Relaxed surfaces of Ca2NiWO6 (P21/c)

Miller indices refer to the conventional cell with roughly a = 5.4 Å, b = 5.5 Å, c = 9.4 Å, beta = 124.9°. A slab's termination, or an adsorbate's site, needn't be the most stable one. Unless it was free, the lattice is the bulk crystal's, which may come from another functional.

A (001) slab with CO added as an adsorbate (1 C, 16 Ca, 8 Ni, 49 O and 8 W atoms), relaxed in r2SCAN+U with the first 32 atoms held:
82
Lattice="-11.1054 0 0 -5.5527 -10.7759 0 0 0 22.6621" pbc="T T F"
O -11.228 -5.905 6.277
O -5.682 -5.91 6.278
O -11.23 -0.525 6.279
O -5.678 -0.525 6.278
Ca -5.262 -8.051 6.6
Ca -10.817 -8.048 6.601
Ca -10.81 -2.666 6.604
Ca -5.257 -2.665 6.602
O -15.184 -9.62 7.72
O -9.632 -9.619 7.717
O -9.63 -4.234 7.727
O -4.078 -4.234 7.723
O -12.27 -9.221 7.785
O -6.717 -9.219 7.788
O -12.268 -3.831 7.79
O -6.716 -3.831 7.787
W -11.17 -10.75 8.025
W -5.618 -10.751 8.026
W -11.171 -5.363 8.028
W -5.62 -5.363 8.027
Ni -13.888 -8.153 8.349
Ni -8.335 -8.154 8.35
O -9.963 -6.936 8.42
O -4.41 -6.937 8.418
Ni -8.331 -2.765 8.353
Ni -2.781 -2.767 8.353
O -9.96 -1.548 8.42
O -4.407 -1.548 8.418
O -12.601 -6.531 8.572
O -7.048 -6.53 8.577
O -7.044 -1.143 8.578
O -1.492 -1.142 8.579
Ca -11.42 -8.054 9.936
Ca -8.604 -5.492 9.917
Ca -3.088 -5.487 9.908
O -5.394 -4.879 9.934
O -10.893 -4.844 9.927
O -10.945 -10.302 9.97
O -5.332 -10.307 9.997
Ca -5.846 -8.027 10.03
Ca -8.574 -0.151 9.963
Ca -3.071 -0.171 9.991
O -2.566 -3.306 10.193
Ca -11.328 -2.584 10.157
Ca -5.808 -2.583 10.176
O -13.733 -8.672 10.284
O -8.218 -3.208 10.257
O -7.949 -8.85 10.591
O -9.947 -7.006 11.421
O -4.287 -7.051 11.501
O -12.621 -6.586 11.476
O -4.267 -1.555 11.718
O -1.648 -1.211 11.746
O -7.247 -6.657 11.793
Ni -5.499 -5.438 11.792
Ni -11.089 -5.287 11.811
O -9.742 -1.502 11.782
O -7.169 -1.228 11.751
Ni -0.073 -0.1 11.851
Ni -5.622 -0.009 11.861
W -8.651 -8.033 12.139
W -2.824 -2.862 12.069
W -13.79 -7.79 12.152
W -8.299 -2.877 12.189
O -3.929 -4.4 12.331
O -9.376 -4.392 12.44
O -6.751 -3.919 12.401
O -9.638 -9.602 12.499
O -12.325 -3.937 12.454
O -12.777 -9.309 12.599
O -15.624 -9.368 13.031
O -6.722 -9.409 13.02
Ca -8.448 -0.192 13.421
C -5.642 -8.759 13.453
Ca -2.788 -0.322 13.545
Ca -7.732 -5.543 13.713
O -13.829 -7.04 13.788
O -8.658 -7.486 13.881
O -8.332 -2.335 13.936
O -2.858 -2.463 13.996
O -5.665 -7.74 14.123
Ca -2.554 -4.794 14.06

A (001) slab with CO added as an adsorbate (1 C, 16 Ca, 8 Ni, 49 O and 8 W atoms), relaxed in r2SCAN+U with the first 32 atoms held:
82
Lattice="-11.1054 0 0 -5.5527 -10.7759 0 0 0 22.6621" pbc="T T F"
O -11.228 -5.905 6.277
O -5.682 -5.91 6.278
O -11.23 -0.525 6.279
O -5.678 -0.525 6.278
Ca -5.262 -8.051 6.6
Ca -10.817 -8.048 6.601
Ca -10.81 -2.666 6.604
Ca -5.257 -2.665 6.602
O -15.184 -9.62 7.72
O -9.632 -9.619 7.717
O -9.63 -4.234 7.727
O -4.078 -4.234 7.723
O -12.27 -9.221 7.785
O -6.717 -9.219 7.788
O -12.268 -3.831 7.79
O -6.716 -3.831 7.787
W -11.17 -10.75 8.025
W -5.618 -10.751 8.026
W -11.171 -5.363 8.028
W -5.62 -5.363 8.027
Ni -13.888 -8.153 8.349
Ni -8.335 -8.154 8.35
O -9.963 -6.936 8.42
O -4.41 -6.937 8.418
Ni -8.331 -2.765 8.353
Ni -2.781 -2.767 8.353
O -9.96 -1.548 8.42
O -4.407 -1.548 8.418
O -12.601 -6.531 8.572
O -7.048 -6.53 8.577
O -7.044 -1.143 8.578
O -1.492 -1.142 8.579
O -10.922 -10.288 9.932
O -5.371 -10.287 9.934
O -10.932 -4.909 9.937
O -5.374 -4.907 9.936
Ca -8.609 -5.533 10.024
Ca -3.054 -5.534 10.018
Ca -8.605 -0.154 10.023
Ca -3.051 -0.151 10.02
Ca -5.836 -8.009 10.143
Ca -11.383 -2.628 10.139
Ca -5.832 -2.626 10.141
O -13.715 -8.643 10.224
O -8.158 -8.645 10.229
Ca -11.382 -8.009 10.151
O -8.143 -3.258 10.23
O -2.593 -3.259 10.23
O -9.822 -7.019 11.602
O -4.271 -7.021 11.602
O -9.824 -1.632 11.567
O -4.269 -1.631 11.573
O -12.744 -6.608 11.74
O -7.187 -6.61 11.74
O -1.629 -1.225 11.748
Ni -11.116 -5.391 11.818
Ni -5.567 -5.386 11.816
O -7.18 -1.223 11.752
Ni -11.1 -0.012 11.809
Ni -5.545 -0.014 11.808
W -13.953 -8.193 12.127
W -8.39 -8.188 12.139
W -8.397 -2.786 12.141
W -2.844 -2.792 12.14
O -15.029 -9.728 12.382
O -9.486 -9.721 12.392
O -12.386 -9.3 12.404
O -6.843 -9.315 12.429
O -9.5 -4.32 12.371
O -3.948 -4.321 12.375
O -12.417 -3.929 12.454
O -6.864 -3.927 12.454
Ca -13.607 -5.503 13.552
Ca -8.056 -5.497 13.558
Ca -7.994 -0.097 13.605
Ca -2.459 -0.102 13.573
O -13.98 -7.66 13.888
O -8.432 -7.647 13.888
O -8.475 -2.236 13.883
O -2.915 -2.236 13.883
C -11.968 -9.165 15.015
O -11.3 -8.309 15.321

A (001) slab with H2O added as an adsorbate (16 Ca, 2 H, 8 Ni, 49 O and 8 W atoms), relaxed in r2SCAN+U with the first 32 atoms held:
83
Lattice="-11.1054 0 0 -5.5527 -10.7759 0 0 0 22.6621" pbc="T T F"
O -11.228 -5.905 6.277
O -5.682 -5.91 6.278
O -11.23 -0.525 6.279
O -5.678 -0.525 6.278
Ca -5.262 -8.051 6.6
Ca -10.817 -8.048 6.601
Ca -10.81 -2.666 6.604
Ca -5.257 -2.665 6.602
O -15.184 -9.62 7.72
O -9.632 -9.619 7.717
O -9.63 -4.234 7.727
O -4.078 -4.234 7.723
O -12.27 -9.221 7.785
O -6.717 -9.219 7.788
O -12.268 -3.831 7.79
O -6.716 -3.831 7.787
W -11.17 -10.75 8.025
W -5.618 -10.751 8.026
W -11.171 -5.363 8.028
W -5.62 -5.363 8.027
Ni -13.888 -8.153 8.349
Ni -8.335 -8.154 8.35
O -9.963 -6.936 8.42
O -4.41 -6.937 8.418
Ni -8.331 -2.765 8.353
Ni -2.781 -2.767 8.353
O -9.96 -1.548 8.42
O -4.407 -1.548 8.418
O -12.601 -6.531 8.572
O -7.048 -6.53 8.577
O -7.044 -1.143 8.578
O -1.492 -1.142 8.579
O -10.92 -10.274 9.926
O -5.375 -10.292 9.937
O -10.924 -4.917 9.943
O -5.386 -4.913 9.943
Ca -8.608 -5.571 10.031
Ca -3.065 -5.553 10.018
Ca -8.609 -0.119 10.01
Ca -3.041 -0.128 10.011
Ca -11.412 -2.634 10.099
Ca -5.825 -2.636 10.08
O -13.694 -8.616 10.22
O -8.198 -8.618 10.228
Ca -11.36 -7.986 10.183
Ca -5.839 -8.02 10.181
O -8.102 -3.287 10.24
O -2.598 -3.301 10.227
O -9.809 -1.661 11.439
O -4.315 -1.644 11.492
O -4.256 -7.021 11.624
O -9.794 -7.003 11.689
O -12.736 -6.572 11.739
O -7.177 -6.6 11.743
O -1.675 -1.232 11.672
Ni -5.577 -5.383 11.837
Ni -11.131 -5.342 11.84
O -7.165 -1.224 11.772
Ni -11.053 -0.082 11.842
Ni -5.509 -0.009 11.797
W -13.922 -8.187 12.127
W -8.39 -2.764 12.11
W -2.9 -2.744 12.112
W -8.367 -8.241 12.157
O -14.956 -9.754 12.359
O -9.403 -9.789 12.408
O -12.327 -9.272 12.387
O -6.776 -9.289 12.356
O -9.534 -4.26 12.386
O -3.963 -4.305 12.37
O -12.417 -3.85 12.543
O -6.912 -3.905 12.55
Ca -8.144 -5.553 13.507
Ca -13.631 -5.494 13.539
H -11.563 -2.121 13.508
Ca -7.895 -0.027 13.601
Ca -2.209 -0.095 13.657
O -8.667 -2.076 13.838
O -3.008 -2.142 13.831
O -13.946 -7.672 13.886
O -8.368 -7.72 13.913
O -11.195 -1.315 13.928
H -10.228 -1.577 14.013

A (001) slab with H2O added as an adsorbate (16 Ca, 2 H, 8 Ni, 49 O and 8 W atoms, net moment 2 μB), relaxed in r2SCAN+U with the first 32 atoms held:
83
Lattice="-11.1054 0 0 -5.5527 -10.7759 0 0 0 22.6621" pbc="T T F"
O -11.228 -5.905 6.277
O -5.682 -5.91 6.278
O -11.23 -0.525 6.279
O -5.678 -0.525 6.278
Ca -5.262 -8.051 6.6
Ca -10.817 -8.048 6.601
Ca -10.81 -2.666 6.604
Ca -5.257 -2.665 6.602
O -15.184 -9.62 7.72
O -9.632 -9.619 7.717
O -9.63 -4.234 7.727
O -4.078 -4.234 7.723
O -12.27 -9.221 7.785
O -6.717 -9.219 7.788
O -12.268 -3.831 7.79
O -6.716 -3.831 7.787
W -11.17 -10.75 8.025
W -5.618 -10.751 8.026
W -11.171 -5.363 8.028
W -5.62 -5.363 8.027
Ni -13.888 -8.153 8.349
Ni -8.335 -8.154 8.35
O -9.963 -6.936 8.42
O -4.41 -6.937 8.418
Ni -8.331 -2.765 8.353
Ni -2.781 -2.767 8.353
O -9.96 -1.548 8.42
O -4.407 -1.548 8.418
O -12.601 -6.531 8.572
O -7.048 -6.53 8.577
O -7.044 -1.143 8.578
O -1.492 -1.142 8.579
O -10.929 -4.871 9.925
O -5.344 -4.89 9.93
O -10.957 -10.329 9.961
O -5.445 -10.327 9.973
Ca -8.635 -5.671 10.021
Ca -3.054 -5.544 10.004
Ca -8.622 -0.07 9.995
Ca -3.04 -0.085 10.042
Ca -11.356 -8.024 10.097
Ca -11.428 -2.592 10.13
Ca -5.653 -2.62 10.077
O -13.627 -8.62 10.2
O -7.952 -3.42 10.167
O -2.62 -3.251 10.237
O -8.243 -8.583 10.26
Ca -5.92 -8.033 10.3
O -9.641 -1.81 11.426
O -9.925 -6.962 11.53
O -4.268 -6.971 11.531
O -4.244 -1.599 11.591
O -1.586 -1.147 11.638
O -12.74 -6.634 11.763
O -7.268 -6.493 11.776
Ni -11.093 -5.361 11.808
Ni -5.531 -5.398 11.809
Ni -11.111 -0.02 11.808
W -8.242 -2.913 11.919
O -7.166 -1.303 11.866
Ni -5.58 -0.003 11.901
O -15.163 -9.661 12.093
W -13.956 -8.179 12.106
W -8.523 -8.116 12.231
W -2.828 -2.745 12.154
O -9.396 -4.338 12.378
O -3.896 -4.271 12.422
O -9.496 -9.71 12.46
O -12.559 -9.414 12.52
O -12.357 -3.874 12.459
O -6.725 -3.914 12.482
O -6.93 -8.967 12.554
Ca -13.562 -5.507 13.544
Ca -8.535 -0.2 13.488
H -11.104 -1.502 13.564
Ca -2.17 -0.014 13.606
Ca -7.934 -5.424 13.655
O -10.978 -0.547 13.665
O -14.129 -7.636 13.842
O -8.729 -7.433 13.913
O -2.816 -2.139 13.864
O -8.492 -2.441 14.023
H -9.389 -2.693 14.259

A (001) slab with H2O added as an adsorbate (16 Ca, 2 H, 8 Ni, 49 O and 8 W atoms), relaxed in r2SCAN+U with the first 32 atoms held:
83
Lattice="-11.1054 0 0 -5.5527 -10.7759 0 0 0 22.6621" pbc="T T F"
O -11.228 -5.905 6.277
O -5.682 -5.91 6.278
O -11.23 -0.525 6.279
O -5.678 -0.525 6.278
Ca -5.262 -8.051 6.6
Ca -10.817 -8.048 6.601
Ca -10.81 -2.666 6.604
Ca -5.257 -2.665 6.602
O -15.184 -9.62 7.72
O -9.632 -9.619 7.717
O -9.63 -4.234 7.727
O -4.078 -4.234 7.723
O -12.27 -9.221 7.785
O -6.717 -9.219 7.788
O -12.268 -3.831 7.79
O -6.716 -3.831 7.787
W -11.17 -10.75 8.025
W -5.618 -10.751 8.026
W -11.171 -5.363 8.028
W -5.62 -5.363 8.027
Ni -13.888 -8.153 8.349
Ni -8.335 -8.154 8.35
O -9.963 -6.936 8.42
O -4.41 -6.937 8.418
Ni -8.331 -2.765 8.353
Ni -2.781 -2.767 8.353
O -9.96 -1.548 8.42
O -4.407 -1.548 8.418
O -12.601 -6.531 8.572
O -7.048 -6.53 8.577
O -7.044 -1.143 8.578
O -1.492 -1.142 8.579
O -5.399 -10.335 9.933
O -10.913 -4.891 9.94
O -5.38 -4.89 9.934
O -10.954 -10.324 9.962
Ca -8.622 -5.669 10.026
Ca -3.049 -5.541 10.018
Ca -8.626 -0.048 10.001
Ca -11.336 -8.013 10.125
Ca -5.695 -2.625 10.068
Ca -3.052 -0.126 10.058
O -13.601 -8.611 10.207
O -8.247 -8.598 10.228
Ca -5.842 -8.045 10.242
O -8.093 -3.344 10.198
O -2.639 -3.262 10.235
Ca -11.442 -2.601 10.154
O -4.222 -6.965 11.542
O -9.839 -6.998 11.638
O -9.757 -1.673 11.607
O -4.314 -1.629 11.584
O -1.67 -1.227 11.698
O -12.69 -6.619 11.772
O -7.195 -6.576 11.751
Ni -11.111 -5.363 11.829
Ni -5.521 -5.412 11.813
O -7.216 -1.287 11.871
Ni -11.113 -0.03 11.891
Ni -5.588 -0.015 11.898
W -8.305 -2.865 11.963
O -15.087 -9.622 12.147
W -13.898 -8.177 12.133
W -8.43 -8.216 12.175
W -2.868 -2.738 12.164
O -6.845 -9.232 12.329
O -9.462 -9.751 12.44
O -9.47 -4.297 12.402
O -3.955 -4.287 12.412
O -12.489 -9.394 12.529
O -12.413 -3.894 12.47
O -6.828 -3.915 12.47
Ca -13.616 -5.489 13.547
Ca -8.009 -5.511 13.566
Ca -8.564 -0.164 13.58
Ca -2.174 -0.067 13.705
O -14.075 -7.632 13.868
O -8.432 -7.644 13.913
O -2.901 -2.169 13.89
H -11.064 -1.474 13.871
O -10.984 -0.513 13.936
O -8.499 -2.414 14.057
H -9.387 -2.668 14.326

A (001) slab (16 Ca, 8 Ni, 48 O and 8 W atoms), relaxed in r2SCAN+U with the first 32 atoms held:
80
Lattice="-11.1054 0 0 -5.5527 -10.7759 0 0 0 22.6621" pbc="T T F"
O -11.228 -5.905 6.277
O -5.682 -5.91 6.278
O -11.23 -0.525 6.279
O -5.678 -0.525 6.278
Ca -5.262 -8.051 6.6
Ca -10.817 -8.048 6.601
Ca -10.81 -2.666 6.604
Ca -5.257 -2.665 6.602
O -15.184 -9.62 7.72
O -9.632 -9.619 7.717
O -9.63 -4.234 7.727
O -4.078 -4.234 7.723
O -12.27 -9.221 7.785
O -6.717 -9.219 7.788
O -12.268 -3.831 7.79
O -6.716 -3.831 7.787
W -11.17 -10.75 8.025
W -5.618 -10.751 8.026
W -11.171 -5.363 8.028
W -5.62 -5.363 8.027
Ni -13.888 -8.153 8.349
Ni -8.335 -8.154 8.35
O -9.963 -6.936 8.42
O -4.41 -6.937 8.418
Ni -8.331 -2.765 8.353
Ni -2.781 -2.767 8.353
O -9.96 -1.548 8.42
O -4.407 -1.548 8.418
O -12.601 -6.531 8.572
O -7.048 -6.53 8.577
O -7.044 -1.143 8.578
O -1.492 -1.142 8.579
O -10.925 -10.29 9.933
O -5.373 -10.29 9.934
O -10.93 -4.905 9.936
O -5.375 -4.903 9.935
Ca -8.608 -5.537 10.021
Ca -3.055 -5.538 10.02
Ca -8.606 -0.148 10.019
Ca -3.053 -0.149 10.021
Ca -11.383 -8.011 10.144
Ca -5.831 -8.011 10.143
Ca -11.383 -2.624 10.143
Ca -5.83 -2.623 10.143
O -13.704 -8.644 10.227
O -8.151 -8.645 10.228
O -8.149 -3.258 10.23
O -2.597 -3.258 10.23
O -9.822 -7.018 11.586
O -4.269 -7.018 11.585
O -9.822 -1.63 11.583
O -4.269 -1.63 11.584
O -12.738 -6.612 11.744
O -7.185 -6.612 11.745
O -7.184 -1.223 11.746
O -1.631 -1.224 11.746
Ni -11.111 -5.394 11.814
Ni -5.559 -5.393 11.813
Ni -5.556 -0.006 11.811
Ni -0.003 -0.007 11.812
W -13.947 -8.185 12.136
W -8.394 -8.186 12.137
W -8.395 -2.796 12.138
W -2.842 -2.797 12.138
O -15.045 -9.717 12.376
O -9.493 -9.716 12.377
O -12.406 -9.314 12.439
O -6.854 -9.315 12.441
O -9.494 -4.327 12.376
O -3.942 -4.327 12.377
O -12.409 -3.928 12.445
O -6.856 -3.928 12.445
Ca -13.593 -5.497 13.561
Ca -8.039 -5.497 13.561
Ca -8.035 -0.107 13.561
Ca -2.482 -0.108 13.562
O -14.008 -7.639 13.884
O -8.455 -7.638 13.885
O -8.458 -2.247 13.885
O -2.905 -2.248 13.886
